Relaxed structures: amorphous SiO2/HfO2 with an oxide layer of 75% Ti and 25% Sc

Each slab has the added oxide between SiO2 below and HfO2 above. Learned potentials melted, quenched and relaxed it. DFT then relaxed only its middle, for up to 12 steps.

A slab (Hf24O111Sc2Si24Ti6), relaxed in r2SCAN:
167
Lattice="10.5 0 0 0 10.5 0 0 0 29" pbc="T T F"
O 6.88 1.986 5.374
O 9.453 3.037 5.364
O 0.9 5.006 5.468
O 8.8 5.603 5.589
O 7.811 8.13 5.609
O 8.746 0.333 5.747
O 3.539 5.602 5.766
O 6.226 5.941 5.868
O 4.389 0.881 6.027
Si 8.409 1.913 5.95
Si 9.922 4.499 5.984
O 1.839 7.519 5.978
O 4.967 3.49 6.073
Si 2.026 5.938 6.231
Si 7.684 6.596 6.211
Si 5.539 1.998 6.297
O 10.185 8.838 6.297
O 2.057 10.131 6.279
Si 4.941 5.082 6.384
Si 8.664 9.329 6.358
Si 1.22 8.806 6.721
Si 3.386 0.126 7.068
O 8.416 2.32 7.521
O 10.035 4.465 7.613
O 5.978 1.661 7.843
O 1.813 5.718 7.832
O 7.998 6.759 7.825
O 3.985 9.291 7.754
O 8.048 9.364 7.878
O 4.933 5.23 7.988
O 3.024 1.074 8.312
O 1.264 8.725 8.342
O 1.68 3.224 8.41
Si 0.859 4.606 8.527
O 5.887 7.891 8.537
Si 7.259 2.281 8.637
Si 7.469 8.053 8.677
Si 4.512 8.521 9.055
Si 2.829 2.373 9.207
O 6.778 3.686 9.236
Si 5.305 4.393 9.306
O 4.142 3.274 9.491
O 7.728 1.23 9.806
Si 0.598 9.086 9.793
O 10.026 10.338 9.767
O 3.711 7.352 9.918
O 0.47 5.132 9.973
O 4.945 9.69 10.119
O 7.692 8.434 10.222
O 10.396 7.726 10.329
O 5.425 5.423 10.525
Si 9.168 0.934 10.597
O 2.436 1.734 10.632
O 9.98 2.335 10.774
O 1.729 9.641 10.825
Si 10.495 6.265 11.025
Sc 6.66 9.902 10.964
Si 4.384 6.492 11.154
Si 2.125 0.498 11.621
O 9.193 5.607 11.728
O 8.498 0.379 11.967
O 1.494 3.769 12.142
O 3.473 5.532 12.094
O 5.141 7.525 12.123
Si 0.325 2.652 12.154
O 1.148 6.413 12.155
O 0.903 1.161 12.527
O 3.239 0.171 12.726
Si 2.034 5.19 12.729
O 7.623 7.116 12.92
O 6.537 9.489 12.987
Si 8.613 5.892 13.241
O 9.765 3.165 13.257
Si 6.245 7.86 13.252
O 9.473 8.972 13.759
Ti 8.361 10.263 13.822
O 7.732 4.741 14.031
O 9.921 6.308 14.114
O 6.459 2.022 14.166
O 2.052 5.109 14.363
Ti 2.879 0.148 14.541
O 5.858 7.453 14.734
O 9.358 0.98 14.895
Ti 9.63 2.91 15.036
O 4.21 9.623 14.972
O 1.265 9.748 14.964
O 3.817 1.686 15.106
Ti 6.735 3.554 15.112
Hf 5.672 0.48 15.161
Hf 10.345 7.919 15.225
O 7.262 9.794 15.347
O 0.755 2.369 15.527
Ti 0.402 0.554 16.11
O 8.069 2.932 16.092
Ti 1.316 5.033 16.053
O 8.712 7.199 16.142
O 10.063 4.575 16.293
O 5.489 3.685 16.514
Hf 6.71 7.798 16.494
O 9.965 9.407 16.619
O 1.056 6.789 16.737
O 2.161 0.764 16.903
O 5.511 1.026 17.051
Hf 3.786 2.366 17.107
O 2.108 3.949 17.254
O 4.95 7.649 17.327
O 7.049 5.882 17.378
Hf 9.024 5.78 17.669
O 10.364 0.908 17.946
O 7.246 9.218 17.91
Hf 9.116 9.636 18.401
O 4.079 3.851 18.578
O 8.294 4.071 18.628
Hf 6.094 4.359 18.56
O 9.556 7.537 18.559
O 3.649 1.261 18.802
O 2.643 8.922 18.784
Hf 1.858 0.435 18.915
Hf 6.08 0.581 18.926
Hf 1.105 7.485 18.872
O 8.079 0.875 18.952
Sc 9.307 2.431 19.075
Hf 4.358 7.692 19.137
O 2.803 6.288 19.202
Hf 2.304 4.327 19.391
O 0.489 5.544 19.41
O 0.945 2.498 19.602
O 6.06 2.493 19.574
O 5.57 5.956 19.633
O 0.388 9.423 19.609
O 5.403 9.37 19.711
O 4.241 0.637 21.297
O 9.49 0.635 21.294
O 4.24 4.135 21.298
O 9.489 4.13 21.289
O 4.24 7.635 21.297
O 9.488 7.634 21.29
O 1.52 0.634 21.488
O 6.77 0.639 21.492
O 1.52 4.136 21.485
O 6.769 4.137 21.491
O 1.519 7.635 21.489
O 6.769 7.638 21.497
Hf 0.405 2.384 21.77
Hf 5.654 2.388 21.781
Hf 0.407 5.883 21.771
Hf 5.657 5.887 21.782
Hf 0.407 9.385 21.773
Hf 5.658 9.389 21.78
Hf 2.992 0.634 22.88
Hf 8.244 0.637 22.88
Hf 2.99 4.135 22.88
Hf 8.245 4.135 22.878
Hf 2.993 7.634 22.881
Hf 8.247 7.635 22.881
O 9.542 2.386 23.25
O 9.543 5.883 23.246
O 9.543 9.38 23.249
O 1.848 2.387 23.296
O 4.29 2.385 23.257
O 7.099 2.388 23.305
O 1.848 5.884 23.302
O 4.291 5.886 23.256
O 7.101 5.886 23.307
O 1.848 9.386 23.303
O 4.291 9.384 23.253
O 7.101 9.391 23.307

A slab (Hf24O111Sc2Si24Ti6), relaxed in r2SCAN:
167
Lattice="10.5 0 0 0 10.5 0 0 0 29" pbc="T T F"
O 8.882 0.385 5.031
O 0.942 1.291 5.125
O 6.196 0.616 5.343
O 3.593 0.827 5.258
O 0.524 9.231 5.254
O 0.556 6.672 5.486
Si 10.387 0.167 5.611
O 7.774 2.646 5.824
O 2.601 3.229 5.766
Si 7.65 1.052 5.877
Si 2.325 1.642 5.867
O 9.667 4.363 5.982
O 2.803 8.039 5.99
Si 1.197 8.036 6.106
Si 4.857 0.524 6.242
O 7.023 5.058 6.247
O 5.389 7.23 6.173
Si 8.195 3.984 6.603
O 4.294 5.002 6.578
Si 0.125 5.529 6.552
Si 5.708 5.776 6.835
Si 4.173 8.086 6.851
O 4.696 9.592 6.943
Si 2.924 4.26 6.982
O 10.269 0.291 7.221
O 1.544 5.079 7.212
O 7.701 0.554 7.429
O 2.305 1.253 7.47
O 4.858 1.587 7.5
O 9.619 6.216 7.646
O 0.794 8.129 7.704
O 8.791 8.791 8.126
Si 8.999 10.402 8.132
O 8.339 3.732 8.2
O 3.883 7.493 8.345
Si 3.509 1.893 8.377
O 3.242 3.494 8.387
O 5.988 5.991 8.422
Si 9.894 7.629 8.382
Si 5.043 6.926 9.36
O 9.403 0.181 9.673
Si 8.598 3.795 9.768
O 3.405 1.541 9.95
O 10.059 4.489 9.997
O 9.946 7.226 9.955
O 5.848 8.115 10.077
O 1.725 6.078 10.176
O 8.309 2.303 10.282
O 4.358 5.957 10.457
Si 0.159 5.91 10.582
O 6.961 10.459 10.615
Si 8.352 0.771 10.741
O 7.572 4.573 10.773
Si 2.949 5.874 11.212
Si 6.553 8.993 11.245
Ti 2.885 2.422 11.53
O 2.698 4.369 11.819
O 7.832 8.315 11.908
O 1.206 2.346 12.191
O 0.093 5.776 12.2
O 8.801 0.816 12.312
Si 7.673 4.257 12.366
O 2.942 7.032 12.371
O 5.45 9.259 12.431
O 9.195 3.487 12.745
O 3.923 1.815 12.775
O 6.987 2.792 12.916
Hf 0.818 4.075 13.091
O 7.435 5.58 13.125
Si 8.466 2.065 13.265
Sc 8.214 7.341 13.554
Si 5.635 9.422 14.032
Ti 2.855 7.679 14.051
O 5.21 4.258 14.241
Sc 5.133 2.283 14.27
O 6.314 0.392 14.355
O 2.192 4.032 14.458
O 6.582 8.177 14.569
O 9.538 8.505 14.646
O 1.731 9.111 14.593
O 1.365 6.724 14.674
O 4.139 9.249 14.675
O 8.768 1.805 14.811
O 10.24 4.295 15.145
O 3.745 6.386 15.066
Si 4.821 5.208 15.416
O 8.204 6.294 15.471
Ti 0.383 8.121 15.625
O 1.112 1.241 15.847
Hf 2.651 10.459 15.926
O 4.033 1.505 15.989
O 6.446 2.48 15.993
Ti 7.273 0.85 16.076
Hf 1.889 5.13 16.05
Si 9.342 5.379 16.086
Hf 10.225 2.403 16.44
O 5.834 5.992 16.435
Ti 6.85 7.709 16.503
O 3.98 4.382 16.611
O 6.423 9.627 16.603
O 0.06 6.314 16.677
O 8.917 0.872 17.019
O 1.045 9.235 17.034
O 8.853 4.312 17.217
O 1.35 3.544 17.278
O 8.379 8.011 17.375
Hf 5.095 2.552 17.582
O 2.579 6.25 17.721
O 3.425 9.769 17.664
O 6.603 1.085 17.953
O 5.609 7.766 18.088
Hf 4.656 5.864 18.265
Hf 5.348 9.879 18.372
O 5.651 4.203 18.563
O 10.028 2.442 18.73
Hf 8.54 0.933 19.043
O 4.434 1.262 19.026
Hf 1.577 9.525 18.963
O 1.767 1.003 19.2
Hf 1.495 2.984 19.243
Hf 8.956 8.129 19.243
O 9.979 9.932 19.237
Hf 8.885 4.371 19.256
O 3.085 4.535 19.419
Ti 1.766 6.283 19.41
O 0.417 7.556 19.373
O 2.949 7.888 19.51
O 7.354 9.657 19.495
O 7.657 2.755 19.64
O 0.378 4.784 19.646
O 7.959 6.202 19.565
O 5.02 6.235 20.484
O 4.998 9.681 20.533
O 4.972 2.756 20.944
O 8.429 0.895 21.18
Hf 4.001 1.006 21.167
O 2.489 2.735 21.215
O 8.405 8.052 21.225
Hf 4.027 4.457 21.295
O 8.394 4.46 21.267
O 2.536 6.221 21.287
Hf 3.951 7.998 21.276
O 2.569 9.735 21.256
Hf 6.936 2.73 21.554
Hf 6.935 6.234 21.554
Hf 6.936 9.731 21.557
O 6.046 0.981 22.179
O 0.021 2.721 22.21
O 6.047 4.482 22.172
O 0.02 6.227 22.213
O 6.045 7.981 22.181
O 0.02 9.725 22.222
Hf 9.458 0.979 22.927
Hf 9.459 4.48 22.914
Hf 9.458 7.98 22.922
O 3.098 0.977 23.1
Hf 1.771 2.726 23.147
O 3.1 4.481 23.099
Hf 1.772 6.228 23.149
O 3.102 7.98 23.11
Hf 1.773 9.725 23.152
O 8.244 2.729 23.273
O 8.242 6.223 23.269
O 8.241 9.725 23.28
O 0.732 0.98 23.996
O 0.733 4.474 23.986
O 0.731 7.974 23.994

A slab (Hf24O111Sc2Si24Ti6), relaxed in r2SCAN:
167
Lattice="10.5 0 0 0 10.5 0 0 0 29" pbc="T T F"
O 8.595 2.858 5.293
O 0.786 3.398 5.469
O 10.207 0.818 5.557
O 5.875 2.416 5.614
O 2.65 5.409 5.631
O 3.262 2.797 5.768
O 3.583 8.041 5.841
O 1.741 9.798 5.833
Si 10.053 2.413 5.895
O 4.184 0.282 6.053
Si 7.246 3.088 6.194
Si 2.167 3.931 6.172
Si 4.482 1.883 6.298
O 9.866 8.601 6.251
O 5.073 6.066 6.405
Si 3.532 6.531 6.445
O 7.477 7.368 6.443
Si 3.209 9.513 6.429
Si 0.245 10.005 6.367
O 7.181 4.684 6.477
Si 6.567 6.095 6.98
Si 8.673 8.107 7.275
O 10.048 2.59 7.505
O 7.49 2.323 7.603
O 2.063 4.099 7.807
O 4.572 2.184 7.888
O 2.935 6.519 7.966
O 3.147 9.309 8.031
O 0.291 10.341 7.957
O 8.343 9.506 8.07
Si 8.811 2.454 8.525
O 8.938 7.068 8.544
O 6.499 6.269 8.601
Si 2.335 5.307 8.877
Si 9.527 10.202 8.967
O 5.999 0.178 9.274
Si 4.944 1.437 9.293
O 9.006 1.147 9.453
O 8.838 3.749 9.508
Si 7.633 6.954 9.551
Si 3.226 9.631 9.61
O 3.562 0.724 9.822
O 1.106 5.829 9.757
O 3.322 4.533 9.927
O 4.465 8.718 10.128
O 7.06 8.33 10.177
O 9.874 9.271 10.219
O 5.56 2.579 10.269
Si 5.898 9.437 10.363
O 1.942 9.209 10.464
O 8.07 6.003 10.75
Si 8.686 4.524 10.926
Si 0.569 8.957 11.273
Si 0.841 5.889 11.36
Si 3.357 4.291 11.509
O 10.156 4.793 11.639
Si 6.02 3.185 11.71
O 0.469 7.391 11.732
O 7.552 3.716 11.76
O 5.818 10.069 11.832
O 4.919 4.407 11.978
O 2.358 5.534 12.096
O 2.724 2.995 12.252
O 0.344 9.898 12.542
O 5.882 2.041 12.821
O 7.894 0.28 13.1
Si 6.294 0.476 13.089
O 5.041 7.242 13.684
Ti 9.398 9.951 13.714
Si 2.503 3.033 13.895
Ti 3.593 6.272 13.905
O 2.337 7.481 14.141
O 9.089 8.311 14.232
O 1.062 3.594 14.313
O 5.513 0.065 14.434
O 3.528 4.262 14.43
O 2.953 1.676 14.629
O 9.737 0.495 15.139
O 9.198 5.489 15.388
Hf 5.496 7.913 15.577
Hf 4.228 0.771 15.848
O 4.014 6.293 15.817
Sc 8.556 7.304 15.831
Hf 0.15 4.442 15.882
O 3.861 9.139 15.938
Ti 2.306 7.927 15.966
O 6.742 6.395 16.13
O 7.05 9.032 16.075
O 7.753 2.18 16.183
O 5.031 2.714 16.209
Si 9.132 1.353 16.341
Ti 4.154 4.343 16.3
O 1.287 6.141 16.289
O 1.195 9.182 16.442
O 10.306 2.447 16.693
O 2.801 4.07 17.461
O 8.684 0.281 17.558
O 3.128 1.05 17.568
O 5.721 0.662 17.754
Hf 6.675 2.725 17.754
O 5.33 4.562 17.829
O 2.678 7.736 17.924
O 8.18 7.684 17.927
O 5.488 7.868 17.885
O 0.241 4.434 18.007
O 7.861 4.397 17.954
Hf 6.977 9.494 18.064
Sc 1.494 2.365 18.192
Hf 6.817 6.117 18.248
O 0.681 0.553 18.302
O 0.166 7.739 18.253
Hf 1.405 6.092 18.367
Ti 1.366 9.333 18.384
O 8.191 2.305 19.216
Hf 4.205 0.796 19.311
Hf 9.287 4.192 19.444
Hf 4.149 7.828 19.424
Hf 9.492 0.7 19.453
Hf 4.062 4.184 19.492
O 2.939 9.606 19.476
O 3 5.914 19.596
Ti 9.304 7.736 19.569
O 2.937 2.528 19.662
O 5.487 2.567 19.687
O 8.258 9.437 19.684
O 8.264 6.088 19.76
O 5.475 9.532 19.83
O 0.15 2.534 19.879
O 5.506 6.092 19.883
O 0.2 5.965 19.991
O 0.223 9.382 19.97
O 9.566 0.759 21.547
O 9.561 4.258 21.548
O 4.316 0.753 21.553
O 4.312 4.257 21.551
O 4.314 7.757 21.554
O 9.564 7.75 21.551
O 1.591 0.752 21.749
O 6.843 0.753 21.74
O 6.839 4.253 21.741
O 6.841 7.754 21.742
O 1.589 4.253 21.754
O 1.591 7.747 21.752
Hf 0.477 2.502 22.035
Hf 5.725 2.502 22.032
Hf 0.475 6 22.041
Hf 5.725 6.003 22.031
Hf 0.478 9.5 22.034
Hf 5.725 9.503 22.035
Hf 3.062 0.75 23.139
Hf 8.313 0.753 23.131
Hf 3.063 4.251 23.14
Hf 8.309 4.252 23.132
Hf 3.063 7.749 23.141
Hf 8.31 7.752 23.133
O 4.356 2.502 23.505
O 9.604 2.505 23.503
O 4.359 6.003 23.508
O 9.604 6.002 23.512
O 4.356 9.505 23.511
O 9.604 9.506 23.501
O 1.914 2.501 23.565
O 7.162 2.503 23.558
O 1.916 6 23.572
O 7.163 6.003 23.556
O 1.914 9.499 23.564
O 7.164 9.503 23.559

A slab (Hf24O111Sc2Si24Ti6), relaxed in r2SCAN:
167
Lattice="10.5 0 0 0 10.5 0 0 0 29" pbc="T T F"
O 2.804 2.815 5.376
O 8.186 3.61 5.358
O 5.684 2.677 5.524
O 4.209 0.537 5.587
O 9.304 6.249 5.614
O 7.726 0.898 5.742
O 0.268 4.088 5.697
O 0.856 7.983 5.799
Si 4.201 2.12 5.949
Si 7.235 2.443 6.032
Si 9.264 4.665 6.031
O 8.827 8.846 6.04
O 6.186 9.282 6.02
O 3.549 8.567 6.107
Si 1.425 3.113 6.268
Si 9.853 7.605 6.35
Si 4.667 9.713 6.408
Si 7.643 9.903 6.433
O 0.707 1.694 6.662
Si 2.077 8.446 6.783
O 1.689 9.894 7.387
O 4.124 2.274 7.555
O 8.797 4.752 7.585
O 7.365 2.613 7.654
O 1.978 3.761 7.653
Si 0.971 0.713 7.945
O 2.145 7.383 8.015
O 10.065 7.369 7.977
O 4.688 10.034 7.997
O 7.71 10.076 8.044
Si 2.926 2.761 8.522
Si 7.881 3.848 8.572
O 10.11 0.345 8.707
O 1.993 1.491 8.952
Si 0.854 7.152 8.98
O 6.578 4.635 9.17
Si 8.706 10.398 9.34
O 0.899 5.609 9.559
Si 4.744 10.039 9.637
O 3.507 3.572 9.723
O 8.689 3.562 9.891
O 6.087 9.214 9.938
O 0.723 8.176 10.207
O 8.576 9.06 10.278
O 4.956 1.032 10.366
O 7.126 6.838 10.391
O 8.69 1.116 10.474
O 3.608 9.278 10.485
Si 6.354 5.439 10.561
Si 7.164 8.404 10.759
Si 9.322 2.553 10.95
O 4.76 5.552 10.852
O 0.338 3.227 10.968
Si 0.816 4.816 10.997
Si 3.745 4.312 11.111
O 2.318 4.816 11.66
Si 4.607 1.548 11.894
O 6.942 4.716 11.91
O 10.388 5.798 11.906
Ti 0.253 7.638 11.879
O 4.455 3.172 12.027
O 6.843 8.521 12.335
Sc 3.362 9.325 12.411
O 3.34 0.76 12.455
O 8.795 2.72 12.486
O 1.77 8.128 12.81
O 9.837 8.789 12.847
O 5.883 1.262 12.926
Ti 7.573 3.759 13.274
O 4.972 6.947 13.595
Si 6.078 8.168 13.71
O 5.009 9.437 13.934
Hf 0.6 8.88 14.435
Si 6.152 1.265 14.527
O 8.255 4.713 14.641
O 10.286 6.892 14.601
O 6.693 2.811 14.711
O 2.42 9.852 14.706
O 2.455 6.167 14.822
O 7.114 7.771 14.853
O 7.323 0.265 15.066
Ti 4.205 6.462 15.207
O 9.879 10.063 15.334
O 4.941 1.065 15.63
Si 1.035 6.357 15.551
Sc 8.433 6.578 15.618
Ti 3.943 9.875 15.565
O 9.054 2.063 15.664
Si 8.713 0.49 15.889
O 5.012 5.081 15.909
O 4.464 8.155 16.084
Ti 7.986 3.461 16.237
O 0.582 5.023 16.264
O 1.131 7.866 16.297
O 8.434 5.069 17.128
O 6.562 3.004 17.405
O 8.732 7.567 17.38
O 8.769 0.151 17.516
O 3.659 10.228 17.516
O 6.227 6.625 17.744
O 1.091 2.792 17.85
O 3.98 3.066 17.818
O 6.172 10.02 17.811
Hf 5.153 1.344 17.94
O 3.617 6.476 17.852
O 0.864 10.303 17.893
O 9.129 2.887 17.951
Hf 5.023 4.895 17.982
Hf 10.465 8.413 18.04
Hf 10.443 4.551 18.087
Hf 5.134 8.274 18.129
Ti 0.001 1.369 18.434
O 0.472 6.516 18.421
Hf 7.805 6.604 19.074
Hf 2.585 3.017 19.309
Hf 2.484 10.128 19.29
Hf 7.688 10.092 19.27
O 6.604 1.411 19.426
Hf 7.703 3.152 19.357
O 6.569 4.806 19.374
Hf 2.313 6.496 19.38
O 6.685 8.283 19.538
O 1.467 8.41 19.488
O 1.401 4.639 19.55
O 3.942 1.255 19.66
O 9.101 4.877 19.726
O 3.937 8.465 19.717
O 9.198 8.524 19.685
O 9.187 1.235 19.801
O 1.359 1.325 19.776
O 3.879 4.801 19.758
O 2.763 3.09 21.403
O 8.014 3.098 21.406
O 2.768 6.596 21.402
O 8.016 6.594 21.407
O 2.767 10.101 21.406
O 8.018 10.095 21.407
O 0.042 3.095 21.602
O 5.292 3.093 21.6
O 0.044 6.594 21.596
O 5.294 6.596 21.603
O 0.044 10.094 21.604
O 5.296 10.095 21.597
Hf 4.177 1.343 21.89
Hf 9.43 1.344 21.89
Hf 4.181 4.844 21.886
Hf 9.428 4.845 21.89
Hf 4.182 8.346 21.888
Hf 9.43 8.344 21.891
Hf 1.515 3.093 22.989
Hf 6.763 3.093 22.99
Hf 1.516 6.593 22.985
Hf 6.766 6.594 22.993
Hf 1.516 10.094 22.992
Hf 6.765 10.094 22.99
O 0.367 1.345 23.418
O 2.809 1.346 23.366
O 5.616 1.344 23.416
O 8.057 1.347 23.361
O 0.369 4.847 23.415
O 2.81 4.843 23.356
O 5.618 4.844 23.415
O 8.059 4.846 23.365
O 0.369 8.341 23.416
O 2.81 8.346 23.358
O 5.619 8.348 23.418
O 8.06 8.344 23.363

A slab (Hf24O111Sc2Si24Ti6), relaxed in r2SCAN:
167
Lattice="10.5 0 0 0 10.5 0 0 0 29" pbc="T T F"
O 7.322 1.73 5.324
O 6.641 9.567 5.404
O 9.236 10.458 5.433
O 0.609 8.67 5.549
O 7.77 4.581 5.642
O 7.495 7.1 5.59
O 1.306 0.767 5.793
Si 7.697 0.242 5.877
O 10.034 6.24 5.856
O 2.22 6.694 6.05
O 4.83 7.526 5.992
Si 6.352 8.117 6.136
Si 0.179 10.134 6.088
Si 7.357 3.101 6.231
Si 8.454 5.959 6.232
O 3.028 2.708 6.263
O 4.219 4.967 6.352
Si 0.727 7.261 6.35
Si 3.73 6.478 6.616
O 5.844 3.1 6.848
Si 1.938 1.7 6.965
Si 4.263 3.494 7.019
O 8.655 2.882 7.159
O 7.672 0.173 7.511
O 6.643 8.289 7.719
O 0.143 10.117 7.718
O 0.671 2.4 7.766
O 8.443 6.073 7.866
O 0.541 7.594 7.95
O 2.887 0.908 8.051
O 3.634 6.554 8.214
Si 9.725 2.888 8.347
Si 7.491 9.409 8.52
O 3.903 3.24 8.611
Si 0.024 8.908 8.798
O 10.012 4.357 8.982
O 8.896 8.81 9.035
Si 3.337 1.875 9.319
Si 8.866 5.413 9.294
O 9.119 2.162 9.675
O 6.576 9.955 9.743
Si 3.251 6.567 9.759
O 1.892 5.694 9.898
O 7.719 4.48 9.97
O 4.362 0.96 10.163
O 6.608 2.137 10.169
O 0.665 9.171 10.216
O 2.151 2.41 10.287
O 2.985 8.085 10.276
O 9.7 6.296 10.398
Si 5.925 0.733 10.505
Si 7.952 2.946 10.562
O 4.411 6.027 10.765
Si 0.668 5.792 10.971
Si 1.733 8.483 11.217
O 0.603 4.282 11.614
Si 1.573 2.954 11.699
O 1.137 7.104 11.878
O 6.126 0.36 12.08
O 8.228 2.927 12.136
O 6.6 6.004 12.225
Si 5.02 6.443 12.204
O 2.132 9.635 12.254
O 0.93 1.627 12.409
O 4.971 8.055 12.538
O 2.759 3.423 12.685
O 7.661 8.377 12.998
Ti 6.179 9.325 13.02
O 5.51 3.22 13.092
Si 1.551 0.33 13.177
O 4.282 5.73 13.461
Ti 7.637 6.575 13.569
O 9.456 6.356 13.67
Ti 4.093 3.921 13.752
Sc 7.316 2.943 13.854
O 2.826 0.809 14.099
O 0.423 10.18 14.126
O 7.366 4.811 14.685
O 6.105 9.838 14.842
O 8.552 1.311 15.054
Si 10.204 6.55 15.082
O 1.304 6.309 15.184
O 6.768 7.198 15.236
O 6.103 2.053 15.427
O 3.716 3.261 15.549
Ti 2.709 1.694 15.663
O 3.478 8.577 15.749
Hf 10.132 0.158 15.843
O 10.138 8.054 15.751
Ti 7.163 0.58 15.964
O 0.986 1.674 16.005
O 9.4 5.57 16.165
Hf 5.344 8.479 16.166
Hf 1.789 7.802 16.409
Hf 7.23 5.697 16.483
O 8.374 9.736 16.644
O 3.788 1.024 17.04
Hf 5.245 2.568 17.178
O 5.811 4.502 17.204
O 0.856 9.594 17.273
O 5.717 6.994 17.593
O 5.615 9.808 17.58
O 6.94 1.465 17.659
O 3.047 6.769 17.777
O 1.151 3.94 17.931
O 0.524 7.017 17.929
Sc 9.405 8.417 17.939
O 9.804 0.864 18.034
Hf 10.086 5.094 18.09
O 8.893 3.514 18.248
O 8.227 6.523 18.247
O 3.861 3.585 18.43
Ti 4.286 5.429 18.422
Hf 4.005 10.419 18.847
Si 9.288 2.128 18.942
Hf 0.915 0.048 19.212
O 2.517 1.311 19.282
O 7.913 8.948 19.254
O 2.543 9.079 19.259
Hf 6.942 0.233 19.379
Hf 6.644 7.37 19.411
Hf 2.104 3.404 19.508
Hf 1.759 7.083 19.525
O 5.202 1.33 19.62
O 2.853 5.368 19.808
O 5.427 5.701 19.814
O 0.041 8.825 19.828
O 0.189 2.11 19.875
O 0.177 5.547 19.937
O 5.347 8.972 19.888
O 8.173 1.63 19.969
O 1.338 0.142 21.537
O 6.587 0.142 21.527
O 1.336 3.64 21.534
O 6.585 3.645 21.527
O 1.338 7.146 21.533
O 6.586 7.142 21.525
O 4.059 0.146 21.72
O 9.312 0.143 21.727
O 4.056 3.643 21.719
O 9.31 3.644 21.727
O 4.06 7.144 21.727
O 9.309 7.146 21.721
Hf 5.175 1.895 22.006
Hf 10.427 1.894 22.019
Hf 5.173 5.393 22.008
Hf 10.423 5.396 22.012
Hf 5.176 8.895 22.006
Hf 10.428 8.893 22.017
Hf 2.594 0.143 23.118
Hf 7.839 0.142 23.113
Hf 2.589 3.642 23.116
Hf 7.836 3.643 23.113
Hf 2.589 7.143 23.117
Hf 7.836 7.143 23.112
O 1.295 1.895 23.494
O 3.739 1.893 23.536
O 6.543 1.896 23.48
O 8.984 1.893 23.54
O 1.292 5.397 23.485
O 3.734 5.389 23.537
O 6.539 5.394 23.484
O 8.982 5.396 23.536
O 1.297 8.892 23.492
O 3.74 8.896 23.536
O 6.544 8.894 23.481
O 8.985 8.891 23.54
